Relaxed structures from a DFT study of MoOCl4 adsorbed on Si(100)-(2×1), with one H on each dimer atom

They can include metastable forms and reference structures, such as a clean host or a free molecule. Learned potentials proposed many of the starting structures, and made any amorphous part.

A slab (Cl4H24MoOSi56), relaxed in r2SCAN+rVV10 with the first 32 atoms held:
86
Lattice="10.8715 0 0 0 10.8715 0 0 0 31" pbc="T T F"
H 0.806 0.806 5.006
H 6.239 0.804 5
H 1.912 1.912 5.006
H 7.35 1.914 5
H 3.524 3.524 5.006
H 8.957 3.522 5
H 4.63 4.63 5.006
H 10.068 4.632 5
H 0.804 6.239 5
H 6.242 6.242 5.006
H 7.348 7.348 5.006
H 1.914 7.35 5
H 3.522 8.957 5
H 8.959 8.959 5.006
H 4.632 10.068 5
H 10.066 10.066 5.006
Si 0 0 5.928
Si 5.436 0 5.928
Si 2.718 2.718 5.928
Si 8.154 2.718 5.928
Si 0 5.436 5.928
Si 5.436 5.436 5.928
Si 2.718 8.154 5.928
Si 8.154 8.154 5.928
Si 4.077 1.359 7.287
Si 9.513 1.359 7.287
Si 1.359 4.077 7.287
Si 6.795 4.077 7.287
Si 4.077 6.795 7.287
Si 9.513 6.795 7.287
Si 1.359 9.513 7.287
Si 6.795 9.513 7.287
Si 8.131 0.024 8.646
Si 5.458 2.695 8.643
Si 10.848 2.742 8.649
Si 8.177 5.414 8.648
Si 2.695 5.458 8.646
Si 0.024 8.128 8.642
Si 5.414 8.176 8.649
Si 2.741 10.85 8.648
Si 1.361 1.362 9.923
Si 4.081 4.078 9.917
Si 6.798 6.795 9.924
Si 9.511 9.505 9.912
Si 6.793 1.363 10.082
Si 9.513 4.08 10.089
Si 1.355 6.794 10.084
Si 4.078 9.515 10.087
Si 2.724 2.723 11.239
Si 5.441 5.431 11.239
Si 8.158 8.152 11.243
Si -0.001 10.86 11.225
Si 5.439 0.005 11.491
Si 8.145 2.725 11.49
Si 10.866 5.444 11.499
Si 2.715 8.15 11.487
Si 9.571 1.267 12.702
Si 4.008 1.442 12.733
Si 1.449 4.024 12.729
Si 6.717 4.156 12.746
Si 4.153 6.716 12.72
Si 9.433 6.875 12.75
Si 6.877 9.444 12.727
Si 1.279 9.582 12.725
Si 0.529 2.179 13.848
Si 2.224 0.49 13.944
Si 5.933 7.659 13.942
Si 4.929 3.227 13.973
Si 3.234 4.938 13.972
Si 7.633 5.956 13.965
Si 10.365 8.668 13.968
Si 8.661 10.369 13.964
H 0.093 2.527 15.226
H 5.546 8.041 15.331
H 8.277 10.765 15.348
H 2.567 0.14 15.351
H 5.307 2.84 15.363
H 2.869 5.36 15.352
H 7.971 5.6 15.37
H 10.753 8.303 15.359
Cl 10.77 5.213 16.178
Cl 8.492 2.986 16.482
Cl 2.078 3.103 17.203
Mo 10.642 3.197 17.321
Cl 10.666 0.896 17.509
O 10.376 3.691 18.875

A slab (Cl4H24MoOSi56), relaxed in r2SCAN+rVV10 with the first 32 atoms held:
86
Lattice="10.8715 0 0 0 10.8715 0 0 0 31" pbc="T T F"
H 0.806 0.806 5.006
H 6.239 0.804 5
H 1.912 1.912 5.006
H 7.35 1.914 5
H 3.524 3.524 5.006
H 8.957 3.522 5
H 4.63 4.63 5.006
H 10.068 4.632 5
H 0.804 6.239 5
H 6.242 6.242 5.006
H 7.348 7.348 5.006
H 1.914 7.35 5
H 3.522 8.957 5
H 8.959 8.959 5.006
H 4.632 10.068 5
H 10.066 10.066 5.006
Si 0 0 5.928
Si 5.436 0 5.928
Si 2.718 2.718 5.928
Si 8.154 2.718 5.928
Si 0 5.436 5.928
Si 5.436 5.436 5.928
Si 2.718 8.154 5.928
Si 8.154 8.154 5.928
Si 4.077 1.359 7.287
Si 9.513 1.359 7.287
Si 1.359 4.077 7.287
Si 6.795 4.077 7.287
Si 4.077 6.795 7.287
Si 9.513 6.795 7.287
Si 1.359 9.513 7.287
Si 6.795 9.513 7.287
Si 8.131 0.027 8.644
Si 5.459 2.707 8.645
Si 10.851 2.737 8.639
Si 8.151 5.423 8.639
Si 2.698 5.463 8.645
Si 0.036 8.131 8.639
Si 2.75 10.828 8.643
Si 5.412 8.172 8.655
Si 1.361 1.335 9.9
Si 4.087 4.098 9.928
Si 9.527 9.514 9.902
Si 9.483 4.074 10.046
Si 6.775 6.788 9.951
Si 6.79 1.369 10.081
Si 1.371 6.799 10.09
Si 4.075 9.493 10.111
Si 2.732 2.698 11.189
Si 8.172 8.162 11.211
Si 0.014 10.86 11.235
Si 5.417 5.435 11.311
Si 10.817 5.453 11.419
Si 5.433 0.015 11.48
Si 8.16 2.722 11.48
Si 2.716 8.136 11.548
Si 1.323 3.934 12.565
Si 9.605 1.288 12.71
Si 3.984 1.447 12.725
Si 9.446 6.889 12.717
Si 6.924 9.486 12.676
Si 6.758 4.158 12.761
Si 4.213 6.778 12.847
Si 1.286 9.598 12.76
H 2.334 4.814 13.252
Si 0.5 2.223 13.943
Si 8.681 10.386 13.938
Si 2.207 0.528 13.97
Si 5.049 3.11 14.006
Si 7.682 5.977 13.965
Si 6.051 7.748 13.953
Si 10.367 8.666 13.964
Si 3.865 5.118 14.54
H 5.524 2.588 15.321
H 0.095 2.658 15.308
H 5.757 8.229 15.324
H 8.267 10.768 15.319
H 2.596 0.191 15.367
H 8.081 5.61 15.353
H 10.726 8.274 15.356
Cl 2.143 5.083 15.819
O 4.849 5.704 15.789
Cl 3.082 8.325 16.495
Mo 4.033 6.412 17.294
Cl 5.823 7.402 18.284
Cl 2.929 5.67 19.099

A slab (Cl4H24MoOSi56), relaxed in r2SCAN+rVV10 with the first 32 atoms held:
86
Lattice="10.8715 0 0 0 10.8715 0 0 0 31" pbc="T T F"
H 0.806 0.806 5.006
H 6.239 0.804 5
H 1.912 1.912 5.006
H 7.35 1.914 5
H 3.524 3.524 5.006
H 8.957 3.522 5
H 4.63 4.63 5.006
H 10.068 4.632 5
H 0.804 6.239 5
H 6.242 6.242 5.006
H 7.348 7.348 5.006
H 1.914 7.35 5
H 3.522 8.957 5
H 8.959 8.959 5.006
H 4.632 10.068 5
H 10.066 10.066 5.006
Si 0 0 5.928
Si 5.436 0 5.928
Si 2.718 2.718 5.928
Si 8.154 2.718 5.928
Si 0 5.436 5.928
Si 5.436 5.436 5.928
Si 2.718 8.154 5.928
Si 8.154 8.154 5.928
Si 4.077 1.359 7.287
Si 9.513 1.359 7.287
Si 1.359 4.077 7.287
Si 6.795 4.077 7.287
Si 4.077 6.795 7.287
Si 9.513 6.795 7.287
Si 1.359 9.513 7.287
Si 6.795 9.513 7.287
Si 8.133 0.026 8.643
Si 5.455 2.707 8.647
Si 10.845 2.746 8.646
Si 2.697 5.458 8.648
Si 0.035 8.121 8.644
Si 5.417 8.164 8.64
Si 2.738 10.851 8.625
Si 8.168 5.417 8.656
Si 1.353 1.345 9.902
Si 4.067 4.079 9.938
Si 9.52 9.504 9.901
Si 6.77 6.781 9.951
Si 4.08 9.518 10.044
Si 6.802 1.379 10.076
Si 9.523 4.095 10.097
Si 1.377 6.792 10.1
Si 2.728 2.673 11.22
Si 8.179 8.136 11.217
Si 10.864 10.869 11.225
Si 5.383 5.443 11.306
Si 5.449 10.852 11.432
Si 8.146 2.751 11.493
Si 0.022 5.441 11.519
Si 2.717 8.205 11.471
Si 9.574 1.287 12.7
Si 4.007 1.359 12.686
Si 1.393 3.883 12.711
Si 9.446 6.879 12.748
Si 6.925 9.476 12.659
Si 1.262 9.591 12.731
Si 6.704 4.17 12.773
Si 4.233 6.925 12.762
Si 2.22 0.474 13.949
Si 0.483 2.131 13.949
Si 8.651 10.404 13.918
Si 5.016 3.031 13.973
Si 7.656 5.975 13.981
O 3.381 6.084 13.958
Si 6.05 7.767 13.965
Si 10.336 8.699 13.96
Si 3.104 4.428 14.198
H 2.618 0.123 15.34
H 5.447 2.533 15.309
H 0.122 2.55 15.333
Cl 0.611 5.749 15.344
H 5.65 8.21 15.329
H 8.227 10.782 15.297
H 8.047 5.609 15.371
H 10.679 8.416 15.378
H 2.568 4.104 15.849
Mo 2.748 5.909 16.181
Cl 4.958 5.427 16.446
Cl 2.595 8.197 16.481
Cl 2.248 5.478 18.363

A slab (Cl4H24MoOSi56), relaxed in r2SCAN+rVV10 with the first 32 atoms held:
86
Lattice="10.8715 0 0 0 10.8715 0 0 0 31" pbc="T T F"
H 0.806 0.806 5.006
H 6.239 0.804 5
H 1.912 1.912 5.006
H 7.35 1.914 5
H 3.524 3.524 5.006
H 8.957 3.522 5
H 4.63 4.63 5.006
H 10.068 4.632 5
H 0.804 6.239 5
H 6.242 6.242 5.006
H 7.348 7.348 5.006
H 1.914 7.35 5
H 3.522 8.957 5
H 8.959 8.959 5.006
H 4.632 10.068 5
H 10.066 10.066 5.006
Si 0 0 5.928
Si 5.436 0 5.928
Si 2.718 2.718 5.928
Si 8.154 2.718 5.928
Si 0 5.436 5.928
Si 5.436 5.436 5.928
Si 2.718 8.154 5.928
Si 8.154 8.154 5.928
Si 4.077 1.359 7.287
Si 9.513 1.359 7.287
Si 1.359 4.077 7.287
Si 6.795 4.077 7.287
Si 4.077 6.795 7.287
Si 9.513 6.795 7.287
Si 1.359 9.513 7.287
Si 6.795 9.513 7.287
Si 8.133 0.023 8.648
Si 5.471 2.686 8.644
Si 10.853 2.728 8.64
Si 8.174 5.415 8.625
Si 2.697 5.461 8.642
Si 0.019 8.143 8.647
Si 5.409 8.182 8.646
Si 2.732 10.853 8.656
Si 4.083 4.068 9.901
Si 6.788 6.78 9.9
Si 9.503 9.515 9.937
Si 1.334 1.345 9.951
Si 9.515 4.081 10.043
Si 6.812 1.356 10.1
Si 1.366 6.814 10.076
Si 4.087 9.531 10.096
Si 2.743 2.7 11.217
Si 5.427 5.433 11.225
Si 8.163 8.108 11.218
Si 10.817 0.007 11.306
Si 0.013 5.416 11.431
Si 5.457 0.005 11.518
Si 8.152 2.769 11.471
Si 2.709 8.186 11.492
Si 4.009 1.443 12.748
Si 1.488 4.04 12.66
Si 6.697 4.155 12.731
Si 4.137 6.723 12.7
Si 9.441 6.794 12.685
Si 6.827 9.318 12.708
Si 9.667 1.488 12.762
Si 1.268 9.606 12.773
Si 3.214 4.968 13.917
Si 7.655 5.91 13.949
Si 5.918 7.568 13.949
Si 2.218 0.539 13.981
O 8.815 0.646 13.956
Si 0.612 2.331 13.966
Si 4.899 3.264 13.96
Si 10.45 8.467 13.972
Si 8.537 9.863 14.195
Cl 6.037 0.306 15.334
H 0.209 2.773 15.328
H 2.79 5.347 15.296
H 8.054 5.561 15.34
H 0.009 7.968 15.308
H 5.556 7.989 15.332
H 2.61 0.174 15.372
H 5.241 2.981 15.378
H 7.997 9.536 15.841
Mo 8.172 0.469 16.177
Cl 8.007 2.756 16.479
Cl 10.382 10.864 16.451
Cl 7.665 0.033 18.357

A slab (Cl4H24MoOSi56), relaxed in r2SCAN+rVV10 with the first 32 atoms held:
86
Lattice="10.8715 0 0 0 10.8715 0 0 0 31" pbc="T T F"
H 0.806 0.806 5.006
H 6.239 0.804 5
H 1.912 1.912 5.006
H 7.35 1.914 5
H 3.524 3.524 5.006
H 8.957 3.522 5
H 4.63 4.63 5.006
H 10.068 4.632 5
H 0.804 6.239 5
H 6.242 6.242 5.006
H 7.348 7.348 5.006
H 1.914 7.35 5
H 3.522 8.957 5
H 8.959 8.959 5.006
H 4.632 10.068 5
H 10.066 10.066 5.006
Si 0 0 5.928
Si 5.436 0 5.928
Si 2.718 2.718 5.928
Si 8.154 2.718 5.928
Si 0 5.436 5.928
Si 5.436 5.436 5.928
Si 2.718 8.154 5.928
Si 8.154 8.154 5.928
Si 4.077 1.359 7.287
Si 9.513 1.359 7.287
Si 1.359 4.077 7.287
Si 6.795 4.077 7.287
Si 4.077 6.795 7.287
Si 9.513 6.795 7.287
Si 1.359 9.513 7.287
Si 6.795 9.513 7.287
Si 8.127 0.028 8.638
Si 5.454 2.7 8.646
Si 10.858 2.739 8.645
Si 8.166 5.416 8.646
Si 2.699 5.455 8.647
Si 0.029 8.125 8.639
Si 5.415 8.167 8.644
Si 2.738 10.859 8.646
Si 1.373 1.376 9.942
Si 4.077 4.077 9.937
Si 6.778 6.78 9.942
Si 9.513 9.512 9.892
Si 6.789 1.365 10.079
Si 9.515 4.079 10.065
Si 1.365 6.789 10.083
Si 4.075 9.51 10.065
Si 8.159 8.158 11.209
Si 10.867 10.867 11.209
Si 2.73 2.742 11.289
Si 5.412 5.424 11.289
Si 8.171 2.716 11.463
Si 10.862 5.434 11.472
Si 2.72 8.164 11.472
Si 5.439 10.855 11.463
Si 9.593 1.274 12.698
Si 3.986 1.366 12.739
Si 6.788 4.168 12.74
Si 9.435 6.881 12.699
Si 6.88 9.433 12.698
Si 1.273 9.59 12.699
Si 1.39 4.006 12.761
Si 4.148 6.764 12.761
Si 10.363 8.663 13.925
Si 8.658 10.367 13.923
Si 2.177 0.475 13.972
Si 0.476 2.187 13.967
Si 5.154 2.999 13.955
Si 7.679 5.977 13.972
Si 5.967 7.678 13.967
Si 2.946 5.208 14.063
O 4.073 4.08 14.641
H 5.672 2.479 15.288
H 10.858 2.543 15.325
H 8.164 5.597 15.325
H 2.341 5.812 15.276
H 5.612 8.168 15.325
H 10.745 8.28 15.315
H 8.273 10.753 15.312
H 2.557 10.861 15.324
Cl 2.561 2.637 16.583
Cl 5.515 5.595 16.581
Mo 4.698 3.457 16.807
Cl 6.172 1.986 17.601
Cl 4.051 4.104 18.9

A slab (Cl4H24MoOSi56), relaxed in r2SCAN+rVV10 with the first 32 atoms held:
86
Lattice="10.8715 0 0 0 10.8715 0 0 0 31" pbc="T T F"
H 0.806 0.806 5.006
H 6.239 0.804 5
H 1.912 1.912 5.006
H 7.35 1.914 5
H 3.524 3.524 5.006
H 8.957 3.522 5
H 4.63 4.63 5.006
H 10.068 4.632 5
H 0.804 6.239 5
H 6.242 6.242 5.006
H 7.348 7.348 5.006
H 1.914 7.35 5
H 3.522 8.957 5
H 8.959 8.959 5.006
H 4.632 10.068 5
H 10.066 10.066 5.006
Si 0 0 5.928
Si 5.436 0 5.928
Si 2.718 2.718 5.928
Si 8.154 2.718 5.928
Si 0 5.436 5.928
Si 5.436 5.436 5.928
Si 2.718 8.154 5.928
Si 8.154 8.154 5.928
Si 4.077 1.359 7.287
Si 9.513 1.359 7.287
Si 1.359 4.077 7.287
Si 6.795 4.077 7.287
Si 4.077 6.795 7.287
Si 9.513 6.795 7.287
Si 1.359 9.513 7.287
Si 6.795 9.513 7.287
Si 8.132 0.022 8.649
Si 10.849 2.743 8.643
Si 8.178 5.413 8.648
Si 2.695 5.458 8.649
Si 5.412 8.177 8.643
Si 2.741 10.848 8.648
Si 5.458 2.696 8.651
Si 0.024 8.13 8.651
Si 1.361 1.366 9.915
Si 4.075 4.078 9.926
Si 6.789 6.793 9.915
Si 9.513 9.512 9.924
Si 6.795 1.359 10.088
Si 9.518 4.078 10.083
Si 1.361 6.793 10.091
Si 4.076 9.507 10.083
Si 0.004 0.009 11.233
Si 2.713 2.721 11.245
Si 5.433 5.441 11.244
Si 8.146 8.149 11.235
Si 8.159 2.723 11.491
Si 0.007 5.428 11.502
Si 2.727 8.146 11.501
Si 5.431 10.866 11.492
Si 9.595 1.291 12.728
Si 3.995 1.429 12.725
Si 6.725 4.159 12.724
Si 9.422 6.852 12.721
Si 6.863 9.43 12.729
Si 1.302 9.604 12.718
Si 1.44 3.997 12.754
Si 4.157 6.714 12.753
Si 4.944 3.21 13.942
Si 10.335 8.692 13.853
Si 8.644 10.382 13.945
Si 2.215 0.508 13.975
Si 0.508 2.206 13.977
Si 3.245 4.91 13.973
Si 7.645 5.938 13.976
Si 5.948 7.646 13.977
H 10.719 8.32 15.233
H 5.332 2.823 15.329
H 2.615 0.124 15.357
H 0.116 2.577 15.365
H 2.907 5.25 15.379
H 8.025 5.534 15.357
H 5.575 8.037 15.365
H 8.297 10.73 15.351
Cl 0.189 5.686 16.24
Cl 2.458 7.952 16.273
Mo 0.386 7.744 17.318
Cl 8.943 7.797 17.375
Cl 0.336 10.056 17.409
O 0.794 7.311 18.858

A slab (Cl4H24MoOSi56), relaxed in r2SCAN+rVV10 with the first 32 atoms held:
86
Lattice="10.8715 0 0 0 10.8715 0 0 0 31" pbc="T T F"
H 0.806 0.806 5.006
H 6.239 0.804 5
H 1.912 1.912 5.006
H 7.35 1.914 5
H 3.524 3.524 5.006
H 8.957 3.522 5
H 4.63 4.63 5.006
H 10.068 4.632 5
H 0.804 6.239 5
H 6.242 6.242 5.006
H 7.348 7.348 5.006
H 1.914 7.35 5
H 3.522 8.957 5
H 8.959 8.959 5.006
H 4.632 10.068 5
H 10.066 10.066 5.006
Si 0 0 5.928
Si 5.436 0 5.928
Si 2.718 2.718 5.928
Si 8.154 2.718 5.928
Si 0 5.436 5.928
Si 5.436 5.436 5.928
Si 2.718 8.154 5.928
Si 8.154 8.154 5.928
Si 4.077 1.359 7.287
Si 9.513 1.359 7.287
Si 1.359 4.077 7.287
Si 6.795 4.077 7.287
Si 4.077 6.795 7.287
Si 9.513 6.795 7.287
Si 1.359 9.513 7.287
Si 6.795 9.513 7.287
Si 8.131 0.024 8.648
Si 5.459 2.696 8.644
Si 8.177 5.414 8.649
Si 2.694 5.458 8.648
Si 0.023 8.129 8.643
Si 2.74 10.85 8.649
Si 10.848 2.742 8.651
Si 5.414 8.176 8.651
Si 1.36 1.361 9.924
Si 4.082 4.078 9.916
Si 6.797 6.794 9.926
Si 9.511 9.505 9.914
Si 6.795 1.364 10.082
Si 9.512 4.08 10.091
Si 1.354 6.793 10.083
Si 4.077 9.514 10.087
Si 2.725 2.724 11.238
Si 5.44 5.43 11.243
Si 8.159 8.151 11.245
Si 10.868 10.861 11.23
Si 5.44 0.006 11.493
Si 8.145 2.726 11.499
Si 10.865 5.444 11.504
Si 2.713 8.149 11.491
Si 9.571 1.267 12.711
Si 4.008 1.442 12.731
Si 1.45 4.021 12.726
Si 4.149 6.714 12.723
Si 6.877 9.444 12.726
Si 1.277 9.581 12.727
Si 6.715 4.158 12.752
Si 9.432 6.876 12.754
Si 2.226 0.49 13.946
Si 0.533 2.179 13.854
Si 5.929 7.662 13.943
Si 4.926 3.227 13.979
Si 3.229 4.936 13.978
Si 7.628 5.961 13.973
Si 10.364 8.668 13.976
Si 8.659 10.367 13.974
H 0.125 2.538 15.23
H 5.54 8.048 15.33
H 2.573 0.14 15.352
H 5.301 2.836 15.366
H 2.855 5.348 15.358
H 7.965 5.616 15.379
H 10.756 8.299 15.365
H 8.263 10.756 15.355
Cl 10.715 5.201 16.205
Cl 8.436 2.947 16.345
Cl 1.984 3.092 17.309
Mo 10.54 3.162 17.323
Cl 10.578 0.851 17.454
O 10.183 3.624 18.867

A slab (Cl4H24MoOSi56, net moment 2 μB), relaxed in r2SCAN+rVV10 with the first 32 atoms held:
86
Lattice="10.8715 0 0 0 10.8715 0 0 0 31" pbc="T T F"
H 0.806 0.806 5.006
H 6.239 0.804 5
H 1.912 1.912 5.006
H 7.35 1.914 5
H 3.524 3.524 5.006
H 8.957 3.522 5
H 4.63 4.63 5.006
H 10.068 4.632 5
H 0.804 6.239 5
H 6.242 6.242 5.006
H 7.348 7.348 5.006
H 1.914 7.35 5
H 3.522 8.957 5
H 8.959 8.959 5.006
H 4.632 10.068 5
H 10.066 10.066 5.006
Si 0 0 5.928
Si 5.436 0 5.928
Si 2.718 2.718 5.928
Si 8.154 2.718 5.928
Si 0 5.436 5.928
Si 5.436 5.436 5.928
Si 2.718 8.154 5.928
Si 8.154 8.154 5.928
Si 4.077 1.359 7.287
Si 9.513 1.359 7.287
Si 1.359 4.077 7.287
Si 6.795 4.077 7.287
Si 4.077 6.795 7.287
Si 9.513 6.795 7.287
Si 1.359 9.513 7.287
Si 6.795 9.513 7.287
Si 8.131 0.027 8.645
Si 5.459 2.706 8.645
Si 10.85 2.738 8.639
Si 8.153 5.423 8.638
Si 2.697 5.463 8.645
Si 0.034 8.131 8.64
Si 2.749 10.831 8.645
Si 5.412 8.171 8.654
Si 1.362 1.341 9.902
Si 4.087 4.097 9.927
Si 6.779 6.788 9.947
Si 9.525 9.515 9.904
Si 9.483 4.074 10.047
Si 6.791 1.371 10.082
Si 1.367 6.796 10.09
Si 4.075 9.492 10.108
Si 2.73 2.705 11.196
Si 8.169 8.164 11.215
Si 0.012 10.864 11.234
Si 5.426 5.431 11.302
Si 10.813 5.451 11.423
Si 5.433 0.015 11.477
Si 8.161 2.723 11.485
Si 2.715 8.133 11.541
Si 1.323 3.94 12.578
Si 9.608 1.29 12.716
Si 3.983 1.444 12.721
Si 9.438 6.886 12.72
Si 6.922 9.491 12.681
Si 6.756 4.158 12.766
Si 4.217 6.769 12.827
Si 1.284 9.595 12.751
H 2.312 4.824 13.284
Si 0.505 2.221 13.95
Si 6.039 7.751 13.944
Si 8.683 10.387 13.941
Si 2.208 0.521 13.965
Si 5.047 3.098 14.006
Si 7.673 5.98 13.976
Si 10.367 8.664 13.959
Si 3.918 5.133 14.549
H 5.529 2.571 15.316
H 0.109 2.654 15.319
H 5.695 8.225 15.31
H 8.272 10.766 15.324
H 2.6 0.167 15.358
H 8.078 5.621 15.364
H 10.735 8.276 15.351
Cl 2.195 5.233 15.837
O 4.954 5.641 15.763
Cl 3.057 8.346 17.014
Mo 4.179 6.398 17.319
Cl 6.074 7.249 18.238
Cl 3.554 5.037 19.003

A slab (Cl4H24MoOSi56, net moment 2 μB), relaxed in r2SCAN+rVV10 with the first 32 atoms held:
86
Lattice="10.8715 0 0 0 10.8715 0 0 0 31" pbc="T T F"
H 0.806 0.806 5.006
H 6.239 0.804 5
H 1.912 1.912 5.006
H 7.35 1.914 5
H 3.524 3.524 5.006
H 8.957 3.522 5
H 4.63 4.63 5.006
H 10.068 4.632 5
H 0.804 6.239 5
H 6.242 6.242 5.006
H 7.348 7.348 5.006
H 1.914 7.35 5
H 3.522 8.957 5
H 8.959 8.959 5.006
H 4.632 10.068 5
H 10.066 10.066 5.006
Si 0 0 5.928
Si 5.436 0 5.928
Si 2.718 2.718 5.928
Si 8.154 2.718 5.928
Si 0 5.436 5.928
Si 5.436 5.436 5.928
Si 2.718 8.154 5.928
Si 8.154 8.154 5.928
Si 4.077 1.359 7.287
Si 9.513 1.359 7.287
Si 1.359 4.077 7.287
Si 6.795 4.077 7.287
Si 4.077 6.795 7.287
Si 9.513 6.795 7.287
Si 1.359 9.513 7.287
Si 6.795 9.513 7.287
Si 8.131 0.024 8.643
Si 5.461 2.693 8.645
Si 10.858 2.737 8.643
Si 8.166 5.416 8.644
Si 2.696 5.458 8.645
Si 0.021 8.134 8.642
Si 5.417 8.167 8.643
Si 2.738 10.86 8.644
Si 1.372 1.373 9.941
Si 4.08 4.074 9.92
Si 6.781 6.782 9.941
Si 9.511 9.515 9.918
Si 6.797 1.358 10.086
Si 9.508 4.072 10.06
Si 1.356 6.798 10.077
Si 4.083 9.517 10.06
Si 10.869 0.007 11.235
Si 8.147 8.156 11.234
Si 2.738 2.74 11.27
Si 5.414 5.416 11.271
Si 8.177 2.707 11.476
Si 10.847 5.436 11.454
Si 2.719 8.178 11.454
Si 5.447 10.85 11.474
Si 9.595 1.278 12.743
Si 4.003 1.379 12.727
Si 1.392 4.022 12.715
Si 6.776 4.152 12.729
Si 4.132 6.763 12.716
Si 9.433 6.869 12.711
Si 6.877 9.432 12.741
Si 1.286 9.593 12.711
Si 0.511 2.216 13.95
Si 10.384 8.642 13.926
Si 8.686 10.34 13.948
Si 2.196 0.501 13.956
Si 5.125 3.029 13.955
Si 2.946 5.208 14.019
Si 7.652 5.962 13.957
Si 5.937 7.647 13.95
O 4.051 4.102 14.568
H 5.759 2.388 15.179
H 2.32 5.834 15.215
H 0.172 2.596 15.35
H 5.557 7.992 15.349
H 10.767 8.259 15.317
H 2.549 0.119 15.351
H 8.034 5.612 15.353
H 8.352 10.67 15.358
Cl 8.245 2.686 16.226
Cl 5.478 10.8 16.28
Mo 6.295 1.892 17.054
Cl 4.785 3.431 17.67
Cl 7.032 1.199 19.078
